Relaxed structures: Fm-3m ZrN(100) on I4/mmm CaO2(001)

5 cells of ZrN(100) on 5 of CaO2(001), with [03-1] along [120]; the film is strained by +1.1% and +1.1% in the plane and −0.1% along its normal. The learned potential PET-MAD placed the film on the substrate, for up to three pairs of terminations. DFT then relaxed up to 6 Å on each side of the interface, with the rest of the substrate held and the rest of the film rigid, and the same atoms of each slab alone.

The interface (30 Ca, 30 N, 60 O and 30 Zr atoms), relaxed in r2SCAN+rVV10:
150
Lattice="3.2731 6.5462 0 -6.5462 3.2731 0 0 0 46.08" pbc="T T F"
O -3.276 3.264 6.621
O -0.002 3.264 6.621
O -3.276 6.537 6.621
O -0.003 6.537 6.621
O -3.276 9.81 6.621
Ca -1.639 1.629 7.444
Ca -4.912 4.902 7.444
Ca -1.639 4.902 7.444
Ca 1.634 4.902 7.444
Ca -1.639 8.175 7.444
O -3.273 3.267 8.13
O 0 3.267 8.13
O -3.273 6.54 8.13
O 0 6.54 8.13
O -3.273 9.813 8.13
O -1.651 1.641 9.983
O -4.924 4.914 9.983
O -1.651 4.914 9.983
O 1.622 4.914 9.983
O -1.651 8.188 9.983
Ca -3.283 3.274 10.745
Ca -0.01 3.274 10.745
Ca -3.283 6.547 10.745
Ca -0.01 6.547 10.745
Ca 3.264 6.547 10.745
O -1.637 1.637 11.481
O -4.91 4.91 11.481
O -1.637 4.91 11.481
O 1.637 4.91 11.481
O -1.637 8.183 11.481
O 0 0 13.294
O -3.273 3.273 13.294
O 0 3.273 13.294
O -3.273 6.546 13.294
O 0 6.546 13.294
Ca -1.637 1.637 14.046
Ca -4.91 4.91 14.046
Ca -1.637 4.91 14.046
Ca 1.637 4.91 14.046
Ca -1.637 8.183 14.046
O 0 0 14.797
O -3.273 3.273 14.797
O 0 3.273 14.797
O -3.273 6.546 14.797
O 0 6.546 14.797
O -1.637 1.637 16.611
O -4.91 4.91 16.611
O -1.637 4.91 16.611
O 1.637 4.91 16.611
O -1.637 8.183 16.611
Ca 0 0 17.363
Ca -3.273 3.273 17.363
Ca 0 3.273 17.363
Ca -3.273 6.546 17.363
Ca 0 6.546 17.363
O -1.637 1.637 18.114
O -4.91 4.91 18.114
O -1.637 4.91 18.114
O 1.637 4.91 18.114
O -1.637 8.183 18.114
O 0 0 19.928
O -3.273 3.273 19.928
O 0 3.273 19.928
O -3.273 6.546 19.928
O 0 6.546 19.928
Ca -4.921 4.929 20.423
Ca -1.598 1.619 20.532
Ca -1.667 8.182 20.467
Ca -1.585 4.902 20.944
Ca 1.669 4.912 21.1
O 0.026 3.14 21.43
O -6.446 3.291 21.428
O -3.351 3.261 21.393
O -3.27 6.491 21.418
O 0.016 6.71 21.413
O -1.662 4.958 23.246
O 1.633 4.811 23.39
Ca -3.347 3.467 23.583
Ca 0.089 6.399 23.725
Ca -3.298 6.522 23.807
O -1.528 8.194 23.883
O -1.863 1.783 24.05
Ca -0.118 3.324 24.095
O -5.105 4.826 24.394
Ca -3.368 9.333 24.942
O -1.096 8.671 25.224
O 0.683 1.636 25.673
O -3.342 7.18 25.848
O -1.602 3.755 25.903
O 1.113 6.441 25.927
Zr -2.425 1.91 25.999
Zr -3.101 6.93 27.705
Zr -1.34 4.188 27.88
Zr -5.689 4.796 27.858
N -1.511 1.852 27.977
N 0.974 3.866 28.032
N -3.553 4.75 28.032
Zr 1.27 6.074 27.954
N -3.098 9.188 28.035
N -0.987 6.292 28.054
N 0.689 1.573 30.138
Zr -1.658 1.892 30.179
Zr 1.016 3.844 30.234
N -1.29 4.169 30.188
Zr -3.57 4.495 30.196
N 1.317 6.146 30.202
Zr -0.984 6.528 30.21
N -3.245 6.838 30.217
Zr -2.867 9.11 30.178
N -3.9 2.229 30.285
Zr 0.678 1.576 32.516
N -1.613 1.904 32.516
Zr -3.905 2.231 32.516
N 1.005 3.867 32.516
Zr -1.286 4.195 32.516
N -3.577 4.522 32.516
Zr 1.332 6.158 32.516
N -0.959 6.486 32.516
Zr -3.25 6.813 32.516
N -2.923 9.104 32.516
N 0.678 1.576 34.803
Zr -1.613 1.904 34.803
N -3.905 2.231 34.803
Zr 1.005 3.867 34.803
N -1.286 4.195 34.803
Zr -3.577 4.522 34.803
N 1.332 6.158 34.803
Zr -0.959 6.486 34.803
N -3.25 6.813 34.803
Zr -2.923 9.104 34.803
Zr 0.677 1.575 37.072
N -1.613 1.902 37.106
Zr -3.905 2.23 37.072
N 1.005 3.866 37.106
Zr -1.287 4.194 37.072
N -3.577 4.521 37.106
Zr 1.332 6.158 37.072
N -0.959 6.484 37.106
Zr -3.251 6.812 37.072
N -2.923 9.103 37.106
Zr -1.613 1.903 39.248
Zr 1.005 3.867 39.248
Zr -3.577 4.522 39.248
Zr -0.959 6.486 39.248
Zr -2.923 9.104 39.248
N 0.679 1.576 39.44
N -3.904 2.231 39.44
N -1.285 4.194 39.44
N 1.333 6.158 39.44
N -3.249 6.813 39.44

The strained slab of Fm-3m ZrN(100) alone (30 N and 30 Zr atoms), relaxed in r2SCAN+rVV10:
60
Lattice="3.2731 6.5462 0 -6.5462 3.2731 0 0 0 25.6" pbc="T T F"
N -1.615 1.912 7.065
N 1.004 3.876 7.065
N -3.579 4.531 7.065
N -0.96 6.494 7.065
N -2.924 9.113 7.065
Zr 0.676 1.585 7.205
Zr -3.906 2.239 7.205
Zr -1.287 4.203 7.205
Zr 1.331 6.167 7.205
Zr -3.251 6.822 7.205
N 0.677 1.585 9.337
N -3.906 2.24 9.337
N -1.287 4.204 9.337
N 1.331 6.167 9.337
N -3.251 6.822 9.337
Zr -1.615 1.912 9.412
Zr 1.004 3.876 9.412
Zr -3.579 4.531 9.412
Zr -0.96 6.495 9.412
Zr -2.924 9.113 9.412
Zr 0.677 1.585 11.656
N -1.614 1.913 11.656
Zr -3.906 2.24 11.656
N 1.004 3.876 11.656
Zr -1.287 4.204 11.656
N -3.578 4.531 11.656
Zr 1.331 6.168 11.656
N -0.96 6.495 11.656
Zr -3.251 6.822 11.656
N -2.924 9.113 11.656
N 0.677 1.585 13.944
Zr -1.614 1.913 13.944
N -3.906 2.24 13.944
Zr 1.004 3.876 13.944
N -1.287 4.204 13.944
Zr -3.578 4.531 13.944
N 1.331 6.168 13.944
Zr -0.96 6.495 13.944
N -3.251 6.822 13.944
Zr -2.924 9.113 13.944
Zr 0.676 1.584 16.213
N -1.614 1.911 16.246
Zr -3.906 2.239 16.213
N 1.004 3.875 16.246
Zr -1.288 4.203 16.213
N -3.578 4.53 16.246
Zr 1.331 6.167 16.213
N -0.96 6.494 16.246
Zr -3.252 6.821 16.213
N -2.924 9.112 16.246
Zr -1.614 1.912 18.389
Zr 1.004 3.876 18.389
Zr -3.578 4.531 18.389
Zr -0.96 6.495 18.389
Zr -2.924 9.113 18.389
N 0.678 1.585 18.58
N -3.905 2.24 18.58
N -1.286 4.204 18.58
N 1.332 6.167 18.58
N -3.25 6.822 18.58
